Relaxed crystal structures

Gd2BrCl3 (P3m1), relaxed in r2SCAN+rVV10:
{"group": "P3m1", "cell": {"a": 3.763, "c": 13.161}, "sites": [["Gd", "1a", 0, 0, 0], ["Cl", "1b", "1/3", "2/3", 0.132], ["Cl", "1b", "1/3", "2/3", 0.8682], ["Br", "1a", 0, 0, 0.366], ["Gd", "1c", "2/3", "1/3", 0.5121], ["Cl", "1a", 0, 0, 0.6436]]}

Gd2OBr2 (P-3m1), relaxed in r2SCAN+rVV10:
{"group": "P-3m1", "cell": {"a": 3.699, "c": 9.581}, "sites": [["O", "1a", 0, 0, 0], ["Gd", "2d", "1/3", "2/3", 0.1297], ["Br", "2d", "2/3", "1/3", 0.3322]]}

Gd2BrCl3 (P3m1), relaxed in r2SCAN:
{"group": "P3m1", "cell": {"a": 3.79, "c": 13.715}, "sites": [["Gd", "1a", 0, 0, 0], ["Cl", "1b", "1/3", "2/3", 0.1265], ["Cl", "1b", "1/3", "2/3", 0.8737], ["Br", "1a", 0, 0, 0.3715], ["Gd", "1c", "2/3", "1/3", 0.5117], ["Cl", "1a", 0, 0, 0.6377]]}
